Relaxed structures: Fddd TiGe2(010) on P42/mnm FeGa3(111)

3 cells of TiGe2(010) on 1 of FeGa3(111), with [001] along [1-10]; the film is strained by +3.6% and −0.2% in the plane and +0.0% along its normal. The learned potential PET-MAD placed the film on the substrate, for up to three pairs of terminations. DFT then relaxed up to 6 Å on each side of the interface, with the rest of the substrate held and the rest of the film rigid, and the same atoms of each slab alone.

The interface (28 Fe, 84 Ga, 36 Ge and 18 Ti atoms), relaxed in r2SCAN+rVV10:
166
Lattice="8.7224 0 0 4.3612 7.7951 0 0 0 51.2" pbc="T T F"
Ga 10.924 5.12 6.791
Ga 4.217 6.536 7.104
Ga 2.923 2.699 7.78
Ga 5.749 2.848 7.832
Fe 4.367 0.881 7.948
Ga 8.668 6.261 8.119
Ga 2.164 0.162 8.274
Ga 6.554 0.242 8.341
Ga 8.719 2.065 8.582
Fe 9.943 4.152 8.623
Fe 7.532 4.137 8.707
Fe 4.374 7.55 9.126
Ga 5.764 5.511 9.448
Ga 11.694 5.523 9.544
Ga 4.37 1.202 10.206
Ga 2.116 2.92 10.405
Ga 6.628 2.917 10.435
Ga 8.739 4.817 10.599
Ga 1.365 0.308 11.138
Ga 7.371 0.311 11.153
Fe 4.361 6.081 11.471
Ga 4.366 3.753 11.914
Fe 2.985 1.719 12.181
Fe 5.738 1.713 12.19
Ga 6.524 5.641 12.196
Ga 10.92 5.647 12.22
Ga 8.722 7.496 12.459
Fe 8.722 5.169 12.867
Ga 7.368 3.136 13.143
Ga 10.077 3.136 13.143
Ga 4.361 6.572 13.828
Ga 2.181 0.507 14
Ga 6.542 0.507 14
Ga 4.361 2.238 14.171
Ga 7.368 5.673 14.856
Ga 10.077 5.673 14.856
Fe 8.722 3.64 15.132
Ga 8.722 1.314 15.541
Ga 2.181 3.185 15.807
Ga 6.542 3.185 15.807
Fe 5.728 7.082 15.807
Fe 11.717 7.082 15.807
Ga 4.361 5.056 16.073
Fe 4.361 2.729 16.482
Ga 3.007 0.696 16.758
Ga 5.716 0.696 16.758
Ga 8.722 4.132 17.443
Ga 6.542 5.863 17.614
Ga 10.903 5.863 17.614
Ga 4.361 7.593 17.786
Ga 3.007 3.233 18.471
Ga 5.716 3.233 18.471
Fe 4.361 1.2 18.747
Ga 8.722 6.669 19.155
Ga 2.181 0.745 19.422
Ga 6.542 0.745 19.422
Fe 7.356 4.643 19.422
Fe 10.089 4.643 19.422
Ga 8.722 2.616 19.688
Fe 8.722 0.289 20.097
Ga 5.716 6.051 20.373
Ga 11.729 6.051 20.373
Ga 4.361 1.692 21.058
Ga 2.181 3.422 21.229
Ga 6.542 3.422 21.229
Ga 8.722 5.153 21.401
Ga 1.355 0.793 22.085
Ga 7.368 0.793 22.085
Fe 4.361 6.556 22.362
Ga 4.361 4.229 22.77
Fe 2.995 2.203 23.037
Fe 5.728 2.203 23.037
Ga 6.542 6.1 23.037
Ga 10.903 6.1 23.037
Ga 4.361 0.176 23.303
Fe 8.722 5.644 23.711
Ga 7.368 3.611 23.988
Ga 10.077 3.611 23.988
Ga 4.361 7.047 24.672
Ga 2.181 0.982 24.844
Ga 6.542 0.982 24.844
Ga 4.361 2.713 25.015
Ga 7.368 6.149 25.7
Ga 10.077 6.149 25.7
Fe 8.722 4.115 25.976
Ga 8.731 1.788 26.364
Ga 2.184 3.653 26.613
Ga 6.539 3.684 26.638
Fe 11.735 7.566 26.631
Fe 5.739 7.538 26.667
Ga 4.337 5.543 26.912
Fe 4.365 3.221 27.287
Ga 3.103 1.101 27.503
Ga 5.788 1.207 27.601
Ga 8.698 4.565 28.382
Ga 10.779 6.46 28.423
Ga 6.468 6.275 28.545
Ga 8.715 0.34 28.62
Ga 2.965 3.743 29.172
Ga 5.638 3.735 29.307
Fe 4.404 1.649 29.466
Ga 2.165 1.322 30.005
Ga 8.619 7.095 30.155
Fe 10.109 5.24 30.275
Ga 6.698 1.578 30.384
Fe 7.19 5.045 30.49
Ga 8.779 3.297 30.903
Ga 11.901 6.728 30.882
Fe 8.865 0.889 30.996
Ga 5.884 6.766 31.418
Ga 2.804 4.158 31.74
Ga 4.367 1.481 31.759
Ge 5.743 4.146 32.345
Ge 10.065 6.836 32.585
Ge 1.567 1.669 32.736
Ti 7.986 5.483 33.093
Ti 8.028 0.282 33.29
Ti 3.698 2.915 33.704
Ge 5.875 1.576 34.023
Ge 10.165 4.254 34.094
Ge 5.875 6.754 34.06
Ge 8.021 2.897 34.589
Ge 3.678 5.52 34.694
Ge 3.68 0.285 34.755
Ti 1.483 1.583 35.415
Ti 5.844 4.184 35.36
Ti 10.217 6.78 35.449
Ge 8.029 0.31 36.141
Ge 8.007 5.489 36.084
Ge 3.664 2.907 36.306
Ge 5.851 1.576 36.934
Ge 10.198 4.22 36.915
Ge 5.843 6.793 36.9
Ti 8.03 2.893 37.495
Ti 3.676 0.282 37.581
Ti 3.659 5.5 37.572
Ge 1.488 1.595 38.283
Ge 5.849 4.194 38.283
Ge 10.21 6.792 38.283
Ge 8.03 0.293 39.074
Ge 3.668 2.891 39.074
Ge 8.03 5.49 39.074
Ti 5.848 1.592 39.791
Ti 10.21 4.191 39.791
Ti 5.848 6.789 39.791
Ge 3.667 0.293 40.474
Ge 8.028 2.892 40.474
Ge 3.667 5.49 40.474
Ge 1.485 1.59 41.139
Ge 5.847 4.188 41.139
Ge 10.208 6.786 41.139
Ti 8.025 0.294 41.806
Ti 3.664 2.892 41.806
Ti 8.025 5.491 41.806
Ge 5.848 1.589 42.741
Ge 10.21 4.188 42.741
Ge 5.848 6.786 42.741
Ge 3.668 0.29 43.41
Ge 8.03 2.888 43.41
Ge 3.668 5.486 43.41
Ti 1.491 1.593 43.824
Ti 5.852 4.191 43.824
Ti 10.213 6.789 43.824
Ge 8.039 0.28 44.515
Ge 3.678 2.879 44.515
Ge 8.039 5.477 44.515

The strained slab of Fddd TiGe2(010) alone (36 Ge and 18 Ti atoms), relaxed in r2SCAN+rVV10:
54
Lattice="8.7224 0 0 4.3612 7.7951 0 0 0 25.6" pbc="T T F"
Ge 1.648 1.455 6.877
Ge 6.009 4.053 6.877
Ge 10.37 6.652 6.876
Ti 8.07 0.303 7.591
Ti 3.709 2.902 7.591
Ti 8.07 5.5 7.591
Ge 5.814 1.468 7.924
Ge 10.175 4.067 7.925
Ge 5.814 6.665 7.924
Ge 3.594 0.278 8.702
Ge 7.955 2.876 8.702
Ge 3.594 5.475 8.702
Ti 1.466 1.63 9.64
Ti 5.827 4.229 9.64
Ti 10.188 6.827 9.64
Ge 8.031 0.293 10.291
Ge 3.669 2.891 10.291
Ge 8.03 5.489 10.291
Ge 5.841 1.593 10.991
Ge 10.202 4.192 10.991
Ge 5.841 6.79 10.991
Ti 3.652 0.3 11.617
Ti 8.013 2.898 11.617
Ti 3.652 5.497 11.617
Ge 1.473 1.6 12.408
Ge 5.834 4.199 12.408
Ge 10.195 6.797 12.408
Ge 8.015 0.298 13.199
Ge 3.653 2.896 13.199
Ge 8.015 5.495 13.199
Ti 5.833 1.597 13.916
Ti 10.195 4.195 13.916
Ti 5.834 6.794 13.916
Ge 3.652 0.298 14.598
Ge 8.013 2.897 14.598
Ge 3.652 5.495 14.598
Ge 1.471 1.595 15.264
Ge 5.832 4.193 15.264
Ge 10.193 6.791 15.264
Ti 8.01 0.299 15.931
Ti 3.649 2.897 15.931
Ti 8.01 5.496 15.931
Ge 5.833 1.594 16.866
Ge 10.195 4.193 16.866
Ge 5.833 6.791 16.866
Ge 3.654 0.294 17.535
Ge 8.015 2.893 17.535
Ge 3.654 5.491 17.535
Ti 1.476 1.597 17.948
Ti 5.837 4.196 17.948
Ti 10.198 6.794 17.948
Ge 8.024 0.285 18.639
Ge 3.663 2.884 18.639
Ge 8.024 5.482 18.639

The interface (28 Fe, 84 Ga, 36 Ge and 18 Ti atoms), relaxed in r2SCAN+rVV10:
166
Lattice="8.7224 0 0 4.3612 7.7951 0 0 0 51.2" pbc="T T F"
Ga 8.53 4.036 6.81
Ga 11.066 5.722 7.1
Ga 2.98 2.738 7.855
Ga 5.714 2.808 7.92
Fe 4.352 0.864 8.039
Ga 2.052 0.229 8.309
Ga 6.657 0.267 8.272
Ga 8.558 6.334 8.454
Fe 10.093 4.198 8.666
Fe 7.408 4.171 8.773
Ga 8.726 2.107 8.897
Ga 5.718 5.622 9.424
Fe 4.354 7.605 9.352
Ga 11.726 5.593 9.676
Ga 4.369 1.186 10.298
Ga 2.19 2.958 10.489
Ga 6.57 2.953 10.541
Ga 8.767 4.741 10.665
Ga 1.373 0.349 11.252
Ga 7.337 0.353 11.254
Fe 4.362 6.111 11.598
Ga 4.366 3.784 12.039
Ga 6.54 5.638 12.246
Fe 2.999 1.735 12.288
Fe 5.717 1.728 12.3
Ga 10.918 5.651 12.323
Ga 8.722 7.496 12.554
Fe 8.722 5.169 12.962
Ga 7.368 3.136 13.239
Ga 10.077 3.136 13.239
Ga 4.361 6.572 13.923
Ga 2.181 0.507 14.095
Ga 6.542 0.507 14.095
Ga 4.361 2.238 14.266
Ga 7.368 5.673 14.951
Ga 10.077 5.673 14.951
Fe 8.722 3.64 15.227
Ga 8.722 1.314 15.636
Ga 2.181 3.185 15.902
Ga 6.542 3.185 15.902
Fe 5.728 7.082 15.902
Fe 11.717 7.082 15.902
Ga 4.361 5.056 16.169
Fe 4.361 2.729 16.577
Ga 3.007 0.696 16.853
Ga 5.716 0.696 16.853
Ga 8.722 4.132 17.538
Ga 6.542 5.863 17.709
Ga 10.903 5.863 17.709
Ga 4.361 7.593 17.881
Ga 3.007 3.233 18.566
Ga 5.716 3.233 18.566
Fe 4.361 1.2 18.842
Ga 8.722 6.669 19.251
Ga 2.181 0.745 19.517
Ga 6.542 0.745 19.517
Fe 7.356 4.643 19.517
Fe 10.089 4.643 19.517
Ga 8.722 2.616 19.783
Fe 8.722 0.289 20.192
Ga 5.716 6.051 20.468
Ga 11.729 6.051 20.468
Ga 4.361 1.692 21.153
Ga 2.181 3.422 21.324
Ga 6.542 3.422 21.324
Ga 8.722 5.153 21.496
Ga 1.355 0.793 22.18
Ga 7.368 0.793 22.18
Fe 4.361 6.556 22.457
Ga 4.361 4.229 22.865
Fe 2.995 2.203 23.132
Fe 5.728 2.203 23.132
Ga 6.542 6.1 23.132
Ga 10.903 6.1 23.132
Ga 4.361 0.176 23.398
Fe 8.722 5.644 23.806
Ga 7.368 3.611 24.083
Ga 10.077 3.611 24.083
Ga 4.361 7.047 24.767
Ga 2.181 0.982 24.939
Ga 6.542 0.982 24.939
Ga 4.361 2.713 25.111
Ga 7.368 6.149 25.795
Ga 10.077 6.149 25.795
Fe 8.722 4.115 26.072
Ga 8.718 1.788 26.454
Ga 2.178 3.639 26.737
Ga 6.526 3.673 26.743
Fe 5.742 7.557 26.741
Fe 11.725 7.567 26.732
Ga 4.339 5.539 27.009
Fe 4.344 3.209 27.452
Ga 5.751 1.204 27.709
Ga 3.027 1.157 27.765
Ga 8.713 4.486 28.437
Ga 10.847 6.375 28.491
Ga 6.486 6.296 28.557
Ga 8.809 0.295 28.686
Ga 2.947 3.73 29.399
Ga 5.645 3.834 29.45
Fe 4.493 1.705 29.762
Ga 8.613 7.099 29.813
Ga 6.95 1.693 30.165
Fe 7.365 5.097 30.372
Fe 10.054 5.219 30.37
Ga 2.354 1.326 30.596
Fe 8.926 0.705 30.97
Ga 8.864 3.149 31.042
Ga 11.77 6.664 31.028
Ga 5.841 6.557 31.39
Ga 5.215 0.533 31.785
Ge 4.345 2.889 31.997
Ga 11.016 4.225 32.232
Ge 8.356 5.536 32.417
Ge 8.035 0.426 33.002
Ti 6.123 4.282 33.32
Ti 1.622 1.657 33.36
Ti 10.373 6.716 33.587
Ge 8.272 3.064 34.007
Ge 3.899 0.49 34.051
Ge 3.952 5.471 34.097
Ge 6.098 6.868 34.55
Ge 6.091 1.716 34.774
Ge 10.457 4.155 34.81
Ti 8.265 5.536 35.346
Ti 8.246 0.302 35.525
Ti 3.91 2.916 35.545
Ge 1.702 1.606 36.195
Ge 6.096 4.281 36.168
Ge 10.416 6.829 36.259
Ge 3.896 5.531 36.948
Ge 3.892 0.334 36.975
Ge 8.262 2.932 36.954
Ti 6.072 1.642 37.604
Ti 10.449 4.226 37.612
Ti 6.076 6.833 37.557
Ge 8.258 0.329 38.331
Ge 3.897 2.928 38.331
Ge 8.258 5.526 38.331
Ge 1.716 1.625 39.123
Ge 6.077 4.224 39.123
Ge 10.438 6.822 39.123
Ti 3.896 0.326 39.84
Ti 8.257 2.925 39.84
Ti 3.896 5.523 39.84
Ge 6.076 1.626 40.523
Ge 10.437 4.224 40.523
Ge 6.076 6.823 40.523
Ge 8.255 0.324 41.188
Ge 3.894 2.922 41.188
Ge 8.255 5.521 41.188
Ti 1.712 1.627 41.855
Ti 6.073 4.225 41.855
Ti 10.434 6.823 41.855
Ge 3.896 0.324 42.79
Ge 8.257 2.922 42.79
Ge 3.896 5.52 42.79
Ge 6.077 1.622 43.459
Ge 10.438 4.221 43.459
Ge 6.077 6.819 43.459
Ti 8.26 0.327 43.872
Ti 3.899 2.925 43.872
Ti 8.26 5.523 43.872
Ge 1.725 1.613 44.563
Ge 6.087 4.211 44.563
Ge 10.448 6.809 44.563
